Relaxed crystal structures

UO2(OH)2 (Cmce), relaxed in r2SCAN+rVV10:
{"group": "Cmce", "cell": {"a": 4.211, "b": 10.221, "c": 6.83}, "sites": [["U", "4a", 0, 0, 0], ["O", "8f", 0, 0.0707, 0.3501], ["O", "8f", 0, 0.1618, 0.9004], ["H", "8f", 0, 0.1665, 0.3548]]}

C4H2O4 (P21/m), relaxed in r2SCAN+rVV10:
{"group": "P2_1/m", "cell": {"a": 6.069, "b": 5.09, "c": 6.055, "beta": 89.94}, "sites": [["C", "2e", 0.405, 0.25, 0.3015], ["C", "2e", 0.1908, 0.25, 0.3959], ["C", "2e", 0.0888, 0.25, 0.1785], ["C", "2e", 0.3134, 0.25, 0.0788], ["O", "2e", 0.598, 0.25, 0.3875], ["O", "2e", 0.1078, 0.25, 0.5909], ["O", "2e", 0.899, 0.25, 0.1051], ["O", "2e", 0.3914, 0.25, 0.8904], ["H", "2e", 0.7221, 0.25, 0.2673], ["H", "2e", 0.2279, 0.25, 0.7148]]}

RhO(OH) (Fdd2), relaxed in r2SCAN+rVV10:
{"group": "Fdd2", "cell": {"a": 9.844, "b": 8.559, "c": 6.183}, "sites": [["Rh", "8a", 0, 0, 0.003], ["Rh", "8a", 0, 0, 0.4981], ["O", "16b", 0.1807, 0.1159, 0.001], ["O", "16b", 0.3189, 0.8833, 0.0002], ["H", "16b", 0.2447, 0.011, 0.0006]]}
